Relaxed structures: Fm-3m CaO(100) on P43212 Y2Ge2O7(001)

4 cells of CaO(100) on 1 of Y2Ge2O7(001), with [01-1] along [100]; the film is strained by +0.3% and +0.3% in the plane and +0.1% along its normal. The learned potential PET-MAD placed the film on the substrate, for up to three pairs of terminations. DFT then relaxed up to 6 Å on each side of the interface, with the rest of the substrate held and the rest of the film rigid, and the same atoms of each slab alone.

The interface (32 Ca, 12 Ge, 74 O and 12 Y atoms), relaxed in r2SCAN+rVV10:
130
Lattice="6.7994 0 0 0 6.7994 0 0 0 51.84" pbc="T T F"
O 4.925 4.329 6.594
O 3.517 1.601 7.033
Y 4.157 6.213 7.298
Ge 3.965 3.221 7.566
O 2.838 4.617 8.083
O 4.879 2.674 9.043
O 4.721 6.166 9.375
O 0.568 0.327 10.15
O 0.413 4.547 10.06
Y 2.503 5.666 10.263
Ge 6.141 5.892 10.37
Ge 4.099 2.351 10.595
Y 0.832 2.493 10.639
O 2.88 3.585 10.75
O 2.958 1.055 11.038
O 5.568 2.26 11.524
O 5.393 5.604 11.956
O 2.385 5.554 12.547
O 1.097 2.971 12.874
Y 2.398 0.845 13.412
O 3.614 2.873 13.525
Ge 2.36 4.078 13.473
O 0.214 0.526 13.556
Ge 5.76 6.121 13.609
Y 5.798 2.554 13.67
O 4.497 0.428 14.208
O 5.827 4.652 14.537
O 2.056 4.743 15.088
O 2.148 0.973 15.639
O 6.371 2.303 15.968
Y 4.245 1.001 16.506
Ge 0.678 1.04 16.567
O 6.273 6.585 16.62
O 3.926 3.186 16.651
Ge 2.722 4.439 16.704
Y 5.954 4.401 16.765
O 3.828 5.702 17.302
O 1.252 4.372 17.632
O 1.344 1.344 18.183
O 4.372 1.252 18.734
O 5.702 3.828 19.063
Y 4.401 5.954 19.601
Ge 4.439 2.722 19.662
O 3.186 3.926 19.715
O 6.585 6.273 19.746
Ge 1.04 0.678 19.798
Y 1.001 4.245 19.859
O 2.29 6.374 20.443
O 0.975 2.131 20.749
O 4.798 2.216 21.31
O 4.662 5.909 21.737
O 0.332 4.41 22.189
Ge 6.057 5.698 22.785
Y 2.673 5.908 22.776
O 0.515 0.108 22.923
Y 0.828 2.303 22.927
Ge 4.072 2.459 22.906
O 2.843 3.713 23.025
O 2.913 1.203 23.317
O 5.515 2.341 23.895
O 5.004 5.464 24.17
Ge 5.076 5.601 26.014
Y 5.011 1.713 26.075
O 3.699 6.71 26.174
O 6.39 6.786 26.185
O 5.052 3.904 26.391
O 5.058 1.893 28.278
Ca 3.354 3.738 28.448
Ca 6.771 3.732 28.447
Ca 0.056 0.222 28.46
Ca 3.268 0.208 28.467
O 1.67 2.027 28.493
O 1.66 5.318 28.604
O 5.07 5.457 28.56
Ca 1.666 1.988 30.835
Ca 5.065 1.962 30.834
O 3.393 3.666 30.823
O 6.738 3.663 30.822
O 3.361 0.29 30.858
O 6.77 0.294 30.859
Ca 1.664 5.368 30.882
Ca 5.067 5.393 30.853
Ca 3.367 0.281 33.234
Ca 6.767 0.281 33.234
O 1.668 1.98 33.234
O 5.067 1.98 33.234
Ca 3.367 3.68 33.234
Ca 6.767 3.68 33.234
O 1.668 5.38 33.234
O 5.067 5.38 33.234
O 3.367 0.281 35.633
O 6.767 0.281 35.633
Ca 1.668 1.98 35.633
Ca 5.067 1.98 35.633
O 3.367 3.68 35.633
O 6.767 3.68 35.633
Ca 1.668 5.38 35.633
Ca 5.067 5.38 35.633
Ca 3.367 0.281 38.032
Ca 6.767 0.281 38.032
O 1.668 1.98 38.032
O 5.067 1.98 38.032
Ca 3.367 3.68 38.032
Ca 6.767 3.68 38.032
O 1.668 5.38 38.032
O 5.067 5.38 38.032
O 3.367 0.281 40.431
O 6.767 0.281 40.431
Ca 1.668 1.98 40.431
Ca 5.067 1.98 40.431
O 3.367 3.68 40.431
O 6.767 3.68 40.431
Ca 1.668 5.38 40.431
Ca 5.067 5.38 40.431
Ca 3.368 0.28 42.819
Ca 6.768 0.28 42.819
O 1.666 1.98 42.809
O 5.066 1.98 42.809
Ca 3.368 3.679 42.819
Ca 6.768 3.679 42.819
O 1.666 5.38 42.809
O 5.066 5.38 42.809
O 3.367 0.278 45.15
O 6.767 0.278 45.15
Ca 1.668 1.978 45.18
Ca 5.068 1.978 45.18
O 3.367 3.677 45.15
O 6.767 3.677 45.15
Ca 1.668 5.377 45.18
Ca 5.068 5.377 45.18

The strained slab of Fm-3m CaO(100) alone (32 Ca and 32 O atoms), relaxed in r2SCAN+rVV10:
64
Lattice="6.7994 0 0 0 6.7994 0 0 0 30.24" pbc="T T F"
Ca 3.386 0.299 6.782
Ca 6.786 0.299 6.782
O 1.686 1.999 6.803
O 5.086 1.999 6.803
Ca 3.386 3.699 6.782
Ca 6.786 3.699 6.782
O 1.686 5.399 6.803
O 5.086 5.399 6.803
O 3.386 0.3 9.128
O 6.785 0.3 9.128
Ca 1.686 1.999 9.138
Ca 5.086 1.999 9.138
O 3.386 3.699 9.128
O 6.785 3.699 9.128
Ca 1.686 5.399 9.138
Ca 5.086 5.399 9.138
Ca 3.386 0.3 11.522
Ca 6.786 0.3 11.522
O 1.686 2 11.522
O 5.086 2 11.522
Ca 3.386 3.7 11.522
Ca 6.786 3.7 11.522
O 1.686 5.4 11.522
O 5.086 5.4 11.522
O 3.386 0.3 13.921
O 6.786 0.3 13.921
Ca 1.686 2 13.921
Ca 5.086 2 13.921
O 3.386 3.7 13.921
O 6.786 3.7 13.921
Ca 1.686 5.4 13.921
Ca 5.086 5.4 13.921
Ca 3.386 0.3 16.32
Ca 6.786 0.3 16.32
O 1.686 2 16.32
O 5.086 2 16.32
Ca 3.386 3.7 16.32
Ca 6.786 3.7 16.32
O 1.686 5.4 16.32
O 5.086 5.4 16.32
O 3.386 0.3 18.719
O 6.786 0.3 18.719
Ca 1.686 2 18.719
Ca 5.086 2 18.719
O 3.386 3.7 18.719
O 6.786 3.7 18.719
Ca 1.686 5.4 18.719
Ca 5.086 5.4 18.719
Ca 3.387 0.299 21.107
Ca 6.787 0.299 21.107
O 1.685 2 21.098
O 5.085 2 21.098
Ca 3.387 3.699 21.107
Ca 6.787 3.699 21.107
O 1.685 5.399 21.098
O 5.085 5.399 21.098
O 3.385 0.297 23.439
O 6.785 0.297 23.439
O 3.385 3.697 23.439
O 6.785 3.697 23.439
Ca 1.687 1.997 23.468
Ca 5.087 1.997 23.468
Ca 1.687 5.397 23.468
Ca 5.087 5.397 23.468
